Relaxed surfaces of Lu3BiMo2O12 (C2)

Miller indices refer to the conventional cell with roughly a = 16.4 Å, b = 11.1 Å, c = 5.3 Å, beta = 108.8°. A slab's termination, or an adsorbate's site, needn't be the most stable one. Unless it was free, the lattice is the bulk crystal's, which may come from another functional.

A (100) slab (4 Bi, 12 Lu, 8 Mo and 48 O atoms), relaxed in r2SCAN+U:
72
Lattice="5.3317 0 0 0 11.0175 0 0 0 30.3363" pbc="T T F"
O 3.543 2.233 7.721
O 4.614 10.482 7.689
O 1.092 8.3 7.834
O 1.876 10.987 7.773
Mo 2.631 1.182 8.743
Bi 5.177 4.11 8.781
Mo 0.183 9.544 8.769
Lu 2.505 7.08 8.998
O 1.33 2.255 9.489
O 4.14 8.571 9.574
O 4.032 5.745 9.702
O 1.365 5.302 9.751
O 3.555 0.416 10.142
O 0.876 10.565 10.15
O 4.261 3.12 10.334
O 1.571 8.016 10.503
Lu 0.013 1.424 11.244
Lu 5.288 6.771 11.25
Lu 2.674 4.315 11.262
Lu 2.747 9.63 11.355
O 1.263 2.978 12.261
O 4.026 8.129 12.361
O 1.826 0.366 12.566
O 4.011 5.384 12.576
O 1.379 5.805 12.613
O 4.505 10.689 12.569
O 3.83 2.441 12.86
O 1.361 8.71 13.093
Mo 2.545 1.512 13.738
Bi 0.187 4.267 13.712
Lu 2.858 6.897 13.831
Mo 5.229 9.528 13.751
O 1.255 2.178 14.786
O 4.1 8.627 14.815
O 3.427 0.589 14.966
O 0.56 10.562 15.04
O 2.103 5.053 15.296
O 4.568 6.097 15.37
O 3.895 3.118 15.522
O 1.409 7.687 15.55
Lu 5.137 1.389 16.506
Mo 2.766 4.019 16.585
Mo 0.118 7.02 16.599
Bi 2.476 9.775 16.625
O 1.302 3.201 17.244
O 4.165 7.95 17.476
O 1.284 0.296 17.723
O 3.49 5.18 17.767
O 0.837 5.875 17.77
O 3.984 10.893 17.761
O 3.969 2.62 17.975
O 1.4 8.486 18.076
Lu 5.248 4.122 18.981
Lu 2.707 1.263 19.087
Lu 2.65 6.932 19.092
Lu 5.321 9.823 19.074
O 1.092 2.507 19.834
O 3.734 8.629 20.002
O 1.787 5.056 20.186
O 4.44 5.925 20.194
O 3.963 0.237 20.634
O 1.298 10.811 20.585
O 3.855 3.062 20.762
O 1.333 7.764 20.848
Lu 0.159 1.572 21.338
Mo 2.48 4.036 21.568
Mo 0.032 6.691 21.593
Bi 2.817 9.619 21.556
O 1.571 2.791 22.502
O 3.38 4.973 22.648
O 0.787 5.479 22.564
O 4.452 7.742 22.615

A (110) slab (4 Bi, 12 Lu, 8 Mo and 48 O atoms), relaxed in r2SCAN+U with the first 52 atoms held:
72
Lattice="5.3317 0 0 2.6631 9.5365 0 0 0 36.5739" pbc="T T F"
Mo 5.175 7.433 11.95
O 6.587 6.345 12.25
O 3.924 5.513 12.33
O 3.945 2.18 12.794
Lu 5.332 3.895 12.803
O 1.306 1.954 13.183
O 4.063 7.817 13.303
Bi 5.142 0.405 13.392
Lu 2.874 6.048 14.221
O 1.387 4.475 14.417
O 6.728 7.862 14.527
Lu 2.666 2.473 14.813
O 4.026 4.183 14.76
O 4.111 0.839 15.301
O 1.529 0.095 15.431
Mo 5.488 8.397 15.709
O 4.56 6.886 15.762
Bi 5.522 4.501 16.291
O 1.221 2.556 16.516
O 2.102 6.256 16.613
Lu 5.332 0.834 17.128
O 3.802 2.681 17.261
O 6.189 8.708 17.329
O 3.527 8.34 17.927
Mo 2.819 6.695 18.176
O 3.931 5.292 18.264
Mo 2.507 2.83 18.518
O 1.267 4.122 18.628
O 1.806 1.198 18.763
O 4.468 0.757 19.309
O 6.739 6.774 19.302
Lu 5.329 8.663 19.542
O 3.434 3.282 19.96
O 4.071 6.975 20.113
Lu 5.121 5.013 20.238
O 5.893 2.688 20.837
Mo 5.175 1.069 20.944
O 3.919 9.517 21.243
O 6.587 8.685 21.324
O 6.608 5.352 21.787
Lu 2.663 7.068 21.796
O 3.969 5.126 22.176
O 4.063 1.452 22.296
Bi 2.473 3.577 22.385
Lu 5.537 9.221 23.215
O 4.05 7.647 23.411
O 1.396 1.498 23.52
Lu 5.329 5.645 23.806
O 6.689 7.355 23.754
O 1.442 4.011 24.294
O 4.192 3.267 24.424
Mo 5.488 2.033 24.702
O 4.926 3.099 7.636
O 6.654 4.821 8.922
Mo 5.637 3.358 9.137
O 1.18 1.829 9.519
O 4.117 3.557 10.268
O 4.346 7.12 10.427
Lu 2.756 5.325 10.572
Lu 2.521 1.939 11.258
O 1.529 3.788 11.313
O 5.775 9.125 11.677
O 4.429 0.578 24.823
O 3.711 5.717 25.236
Bi 2.815 7.582 25.362
Lu 2.622 4.083 26.075
O 0.989 2.271 26.224
O 6.526 5.731 26.401
O 4.328 7.433 27.372
O 4.039 4.467 27.664
Mo 5.141 5.901 27.667
O 5.887 5.976 29.176

A (42-1) slab (8 Bi, 24 Lu, 16 Mo and 96 O atoms), relaxed in r2SCAN+U with the first 64 atoms held:
144
Lattice="9.9029 0 0 -3.2552 14.9832 0 0 0 28.265" pbc="T T F"
O 8.305 7.031 11.774
O 7.175 0.228 11.934
O -3.021 14.916 11.88
O 5.401 5.081 11.992
O 2.658 5.588 11.958
O 9.246 2.691 12.072
O 0.491 12.988 12.122
Mo 8.754 0.971 12.353
O 5.045 7.702 12.415
Lu 0.674 7.347 12.505
Bi 3.333 9.661 12.465
Mo 6.477 12.067 12.469
Lu 2.663 13.299 12.511
Lu 1.534 3.551 12.552
Bi 7.957 4.99 12.585
Mo 4.196 6.153 12.73
Lu 7.19 8.633 12.731
Lu 0.023 10.914 12.669
Lu -0.795 14.664 12.665
Mo 5.116 2.25 12.885
O 4.659 0.504 12.983
O 0.205 5.23 13.046
O 5.808 10.482 12.97
O 5.11 13.033 13.06
O -1.998 12.741 13.349
O 6.767 2.751 13.372
O 3.722 3.299 13.361
O 2.245 11.273 13.414
O 2.637 7.815 13.467
O -0.606 8.794 13.526
O 1.376 1.56 13.784
O 8.568 0.917 14.116
O 6.782 6.648 14.232
O 4.085 5.787 14.481
O 2.738 13.588 14.664
O -0.478 14.568 14.821
O -0.161 11.137 14.856
O 1.671 4.039 14.962
O 8.612 4.335 15.016
O 4.095 9.695 15.04
O 6.838 9.188 15.074
O 5.183 2.111 15.203
O 0.78 6.798 15.154
Mo 0.288 5.077 15.435
O 6.481 11.809 15.496
Bi 4.77 13.768 15.547
Mo 1.266 1.191 15.551
Lu 7.355 2.423 15.593
Lu 2.971 7.657 15.633
Lu 2.111 11.454 15.587
Lu 3.897 3.787 15.747
Bi -0.509 9.097 15.667
Lu 4.715 0.037 15.751
Mo 5.633 10.26 15.812
Lu -1.276 12.74 15.813
Mo 6.553 6.356 15.967
O -0.101 2.156 16.142
O 6.096 4.61 16.065
O 1.642 9.336 16.128
O -2.658 14.588 16.052
O 2.694 1.864 16.43
O 5.159 7.406 16.443
O 6.937 0.396 16.496
O 8.204 6.858 16.454
O 4.886 8.16 7.688
O 0.286 13.24 8.063
O -0.293 5.209 8.525
O 2.89 11.344 8.458
O 6.91 2.925 8.739
O 1.195 1.475 8.847
O 5.682 10.903 8.766
O 4.883 13.613 8.847
O 6.481 6.416 8.989
O -0.836 8.876 9.047
O 3.942 0.885 9.088
O 3.59 3.527 9.149
Bi 1.761 5.503 9.181
Mo 4.985 7.828 9.338
Mo 4.314 11.918 9.264
Bi 6.491 1.026 9.507
Lu 9.068 3.331 9.482
Mo 2.749 2.017 9.628
Lu -1.418 6.814 9.57
Lu 1.232 9.3 9.586
Lu 5.715 4.58 9.729
Lu -2.23 10.33 9.702
Mo 0.415 13.115 9.748
Lu -3.151 14.552 9.684
O 4.151 6.233 9.784
O 3.487 8.809 9.911
O 0.079 11.308 9.945
O 8.642 1.166 10.057
O 2.07 13.662 10.191
O 0.891 7.138 10.252
O 6.393 8.707 10.282
O -1.065 14.083 10.288
O 1.206 3.802 10.375
O 7.832 4.65 10.511
O 6.634 12.454 10.697
O 3.894 11.807 11.01
O 5.408 2.412 11.1
O 2.592 1.718 11.414
O 1.26 9.437 11.641
O -1.908 10.457 11.776
O 4.06 11.894 16.494
O 0.864 12.876 16.671
O 2.777 5.67 16.901
O 0.079 5.03 17.198
O -1.713 10.72 17.373
O 5.491 9.84 17.553
O 7.49 2.764 17.704
O 4.283 3.743 17.816
O 4.469 0.206 17.957
O 3.185 8.188 17.984
O -1.568 13.386 18.066
O 5.6 13.648 18.057
O 6.59 6.145 18.185
O 0.121 8.496 18.316
O 2.172 10.92 18.377
Lu -1.119 6.507 18.603
Lu 5.299 7.734 18.61
Lu 4.401 11.985 18.596
Lu 6.757 0.621 18.675
Lu 3.522 1.987 18.747
Bi -0.447 2.914 18.708
Mo 2.683 5.364 18.707
Mo 1.777 9.15 18.652
Lu 6.22 4.034 18.828
Bi 0.915 13.172 18.761
O 1.53 0.972 18.887
Mo -2.795 14.449 18.944
Mo -2.219 10.312 19.048
O 1.291 6.276 19.236
O 7.323 8.49 19.241
O 3.029 13.505 19.151
O 8.827 0.935 19.291
O 2.208 3.763 19.342
O 4.152 6.027 19.522
O 5.508 2.143 19.632
O 8.321 4.604 19.552
O 6.23 11.185 19.624
O -0.918 10.749 20.051
O 2.031 9.008 20.316
O -2.725 13.881 20.525

A (221) slab (8 Bi, 24 Lu, 16 Mo and 96 O atoms), relaxed in r2SCAN+U with the first 68 atoms held:
144
Lattice="9.9014 0 0 3.2616 14.9818 0 0 0 28.1659" pbc="T T F"
O 3.34 6.083 11.579
O 4.199 10.648 11.645
O 5.65 3.842 11.742
O 9.44 6.024 11.745
O 5.331 0.17 11.85
O 4.376 13.608 11.842
O 2.452 2.733 11.899
O 9.877 8.632 11.852
Bi 1.743 4.735 12.309
O 7.05 7.462 12.308
Lu 0.965 1.121 12.435
O 11.857 12.247 12.356
Lu 4.465 2.084 12.451
Mo 7.902 3.522 12.492
Lu 5.326 5.88 12.497
Mo 2.73 8.216 12.481
Lu 6.254 9.75 12.61
Mo 3.708 12.107 12.594
Lu 7.074 13.5 12.614
Bi 10.487 14.458 12.632
Mo 8.825 7.421 12.651
Lu 9.825 10.793 12.698
O 9.607 3.164 12.827
O 4.49 8.175 12.819
O 9.099 12.795 13.132
O 2.881 0.431 13.197
O 7.061 2.091 13.218
O 11.946 9.7 13.172
O 5.894 11.784 13.311
O 7.413 4.967 13.434
O 1.819 7.05 13.495
O 8.218 9.487 13.522
O 3.959 4.385 13.785
O 12.779 14.757 13.827
O 9.128 6.992 14.381
O 3.638 11.98 14.38
O 4.774 1.976 14.662
O 5.633 6.541 14.728
O 0.972 1.917 14.828
O 10.345 14.717 14.825
O 1.41 4.525 14.935
O 5.81 9.501 14.924
O 10.027 11.045 14.933
O 7.148 13.608 14.981
Bi 3.177 0.628 15.392
O 8.484 3.355 15.391
O 3.389 8.14 15.438
Lu 5.661 11.995 15.518
Lu 9.16 12.959 15.533
Lu 6.76 1.773 15.58
Mo 4.164 4.109 15.564
Mo 12.597 14.397 15.575
Mo 10.259 3.313 15.734
Lu 7.688 5.643 15.693
Mo 5.142 8 15.677
Lu 8.508 9.393 15.697
Bi 11.921 10.351 15.714
Lu 11.259 6.686 15.78
O 5.924 4.068 15.901
O 4.401 14.039 15.91
O 10.533 8.688 16.214
O 3.479 5.593 16.254
O 7.577 11.306 16.28
O 11.756 12.966 16.301
O 7.328 7.677 16.394
O 8.847 0.86 16.516
O 3.253 2.943 16.577
O 9.652 5.38 16.605
O 6.516 7.813 7.602
O 10.836 12.354 7.766
O 12.898 14.854 8.536
O 8.032 10.224 8.649
O 11.941 10.113 8.68
O 8.292 12.902 8.655
O 9.805 2.808 8.833
O 3.694 4.31 8.868
O 10.908 6.812 8.872
O 4.29 7.965 8.863
O 7.259 1.345 8.997
O 5.592 11.675 8.993
Mo 6.294 7.622 9.267
Bi 10.333 8.902 9.267
Mo 8.994 1.279 9.392
Mo 11.206 12.206 9.399
Bi 5.624 3.734 9.515
Lu 3.075 6.31 9.452
Lu 4.008 10.004 9.485
Mo 7.378 11.599 9.451
Lu 9.449 5.338 9.588
O 7.991 6.947 9.586
Lu 2.322 2.725 9.684
O 3.106 12.284 9.718
Lu 4.721 13.796 9.694
Lu 8.565 14.843 9.746
O 4.411 1.9 9.928
O 5.553 6.047 10.084
O 10.481 13.717 10.143
O 1.392 0.894 10.24
O 1.403 4.588 10.226
O 6.088 9.139 10.303
O 6.742 13.795 10.408
O 10.238 11.02 10.451
O 8.051 3.89 10.739
O 2.429 8.442 10.727
O 8.901 1.092 11.19
O 7.596 11.275 11.249
O 5.504 0.26 16.884
O 4.336 10.533 17.028
O 0.682 2.922 17.437
O 5.085 7.731 17.451
O 9.526 12.591 17.717
O 5.764 12.85 17.823
O 3.004 0.458 17.939
O 6.852 2.328 17.86
O 1.678 6.776 17.9
O 11.581 10.628 17.876
O 7.167 5.542 18.063
O 8.581 9.538 18.079
O 4.775 4.229 18.382
Lu 10.631 8.673 18.432
Bi 7.761 11.644 18.421
Lu 7.265 7.879 18.507
Lu 11.553 12.696 18.463
O 3.244 14.165 18.452
Mo 5.615 0.319 18.713
Lu 9.075 1.512 18.684
Lu 2.789 2.495 18.746
Lu 9.895 5.234 18.717
Mo 6.605 3.941 18.818
Bi 3.457 6.005 18.82
Mo 4.054 10.108 18.772
Mo 5.074 14.295 18.805
O 7.383 0.012 19.171
O 8.615 3.571 19.2
O 9.179 7.188 19.238
O 2.944 8.769 19.245
O 2.052 4.518 19.312
O 5.694 9.599 19.316
O 1.158 1.255 19.433
O 4.804 1.703 19.483
O 8.121 13.959 19.48
O 3.49 11.55 19.599
O 5.47 13.859 20.378
O 6.387 4.051 20.49
